Relaxed structures: Sc2AuGa3

One point defect at a time was put into Sc2AuGa3: Au vacancy; Sc-on-Au antisite; Sc interstitial. The perfect cell has 36 atoms. Its lattice was held, and the atoms relaxed.

A neutral Au vacancy in Sc2AuGa3 (P3m1), 36-atom cell, relaxed in r2SCAN:
{"group": "P31m", "cell": {"a": 7.49, "c": 13.549}, "sites": [["Au", "1a", 0, 0, 0.5965], ["Au", "2b", "1/3", "2/3", 0.0997], ["Au", "2b", "1/3", "2/3", 0.5953], ["Ga", "1a", 0, 0, 0.3933], ["Ga", "1a", 0, 0, 0.8941], ["Ga", "2b", "1/3", "2/3", 0.3923], ["Ga", "2b", "1/3", "2/3", 0.8986], ["Ga", "3c", 0, 0.3133, 0.1352], ["Ga", "3c", 0, 0.3291, 0.3405], ["Ga", "3c", 0, 0.3325, 0.8458], ["Ga", "3c", 0, 0.3334, 0.6402], ["Sc", "3c", 0, 0.6602, 0.2405], ["Sc", "3c", 0, 0.6654, 0.7419], ["Sc", "3c", 0, 0.6669, 0.5017], ["Sc", "3c", 0, 0.6848, 0.0049]]}

A neutral Au vacancy in Sc2AuGa3 (P3m1), 36-atom cell, relaxed in PBEsol:
{"group": "P31m", "cell": {"a": 7.467, "c": 13.297}, "sites": [["Au", "1a", 0, 0, 0.5988], ["Au", "2b", "1/3", "2/3", 0.1027], ["Au", "2b", "1/3", "2/3", 0.5971], ["Ga", "1a", 0, 0, 0.3929], ["Ga", "1a", 0, 0, 0.8964], ["Ga", "2b", "1/3", "2/3", 0.3905], ["Ga", "2b", "1/3", "2/3", 0.8969], ["Ga", "3c", 0, 0.3074, 0.1319], ["Ga", "3c", 0, 0.3277, 0.342], ["Ga", "3c", 0, 0.3315, 0.8483], ["Ga", "3c", 0, 0.3332, 0.639], ["Sc", "3c", 0, 0.6575, 0.2412], ["Sc", "3c", 0, 0.6648, 0.7425], ["Sc", "3c", 0, 0.6664, 0.501], ["Sc", "3c", 0, 0.6786, 0.0025]]}

A neutral Sc-on-Au antisite in Sc2AuGa3 (P3m1), 36-atom cell, relaxed in r2SCAN:
{"group": "P31m", "cell": {"a": 7.49, "c": 13.549}, "sites": [["Au", "1a", 0, 0, 0.6025], ["Au", "2b", "1/3", "2/3", 0.09], ["Au", "2b", "1/3", "2/3", 0.5925], ["Ga", "1a", 0, 0, 0.3983], ["Ga", "1a", 0, 0, 0.8905], ["Ga", "2b", "1/3", "2/3", 0.3881], ["Ga", "2b", "1/3", "2/3", 0.8926], ["Ga", "3c", 0, 0.3155, 0.3416], ["Ga", "3c", 0, 0.3314, 0.1242], ["Ga", "3c", 0, 0.3328, 0.845], ["Ga", "3c", 0, 0.3347, 0.6395], ["Sc", "1a", 0, 0, 0.1718], ["Sc", "3c", 0, 0.6319, 0.2419], ["Sc", "3c", 0, 0.6646, 0.7415], ["Sc", "3c", 0, 0.6671, 0.5027], ["Sc", "3c", 0, 0.6856, 0.0026]]}

A neutral Sc-on-Au antisite in Sc2AuGa3 (P3m1), 36-atom cell, relaxed in PBEsol:
{"group": "P31m", "cell": {"a": 7.467, "c": 13.297}, "sites": [["Au", "1a", 0, 0, 0.6054], ["Au", "2b", "1/3", "2/3", 0.0928], ["Au", "2b", "1/3", "2/3", 0.5944], ["Ga", "1a", 0, 0, 0.4013], ["Ga", "1a", 0, 0, 0.89], ["Ga", "2b", "1/3", "2/3", 0.387], ["Ga", "2b", "1/3", "2/3", 0.8914], ["Ga", "3c", 0, 0.3148, 0.3427], ["Ga", "3c", 0, 0.3289, 0.1202], ["Ga", "3c", 0, 0.3329, 0.8474], ["Ga", "3c", 0, 0.3344, 0.6384], ["Sc", "1a", 0, 0, 0.1747], ["Sc", "3c", 0, 0.631, 0.2414], ["Sc", "3c", 0, 0.6642, 0.742], ["Sc", "3c", 0, 0.6654, 0.5018], ["Sc", "3c", 0, 0.6833, 0.0007]]}

A neutral Sc interstitial in Sc2AuGa3 (P3m1), 36-atom cell, relaxed in r2SCAN:
{"group": "P31m", "cell": {"a": 7.49, "c": 13.549}, "sites": [["Au", "3c", 0, 0.6621, 0.6003], ["Au", "3c", 0, 0.6868, 0.1078], ["Ga", "1a", 0, 0, 0.1854], ["Ga", "1a", 0, 0, 0.3678], ["Ga", "1a", 0, 0, 0.6228], ["Ga", "1a", 0, 0, 0.8045], ["Ga", "2b", "1/3", "2/3", 0.1403], ["Ga", "2b", "1/3", "2/3", 0.3507], ["Ga", "2b", "1/3", "2/3", 0.6425], ["Ga", "2b", "1/3", "2/3", 0.8584], ["Ga", "3c", 0, 0.6627, 0.3974], ["Ga", "3c", 0, 0.6865, 0.8832], ["Sc", "1a", 0, 0, 0.9949], ["Sc", "3c", 0, 0.3315, 0.5027], ["Sc", "3c", 0, 0.3435, 0.2471], ["Sc", "3c", 0, 0.3447, 0.7428], ["Sc", "3c", 0, 0.3872, 0.0005]]}

A neutral Sc interstitial in Sc2AuGa3 (P3m1), 36-atom cell, relaxed in PBEsol:
{"group": "P31m", "cell": {"a": 7.467, "c": 13.297}, "sites": [["Au", "3c", 0, 0.6629, 0.6034], ["Au", "3c", 0, 0.6867, 0.1082], ["Ga", "1a", 0, 0, 0.1853], ["Ga", "1a", 0, 0, 0.3715], ["Ga", "1a", 0, 0, 0.6149], ["Ga", "1a", 0, 0, 0.7995], ["Ga", "2b", "1/3", "2/3", 0.1395], ["Ga", "2b", "1/3", "2/3", 0.3529], ["Ga", "2b", "1/3", "2/3", 0.6414], ["Ga", "2b", "1/3", "2/3", 0.8592], ["Ga", "3c", 0, 0.6636, 0.3961], ["Ga", "3c", 0, 0.6852, 0.8827], ["Sc", "1a", 0, 0, 0.9915], ["Sc", "3c", 0, 0.334, 0.5021], ["Sc", "3c", 0, 0.343, 0.2479], ["Sc", "3c", 0, 0.346, 0.744], ["Sc", "3c", 0, 0.3841, 0.0011]]}
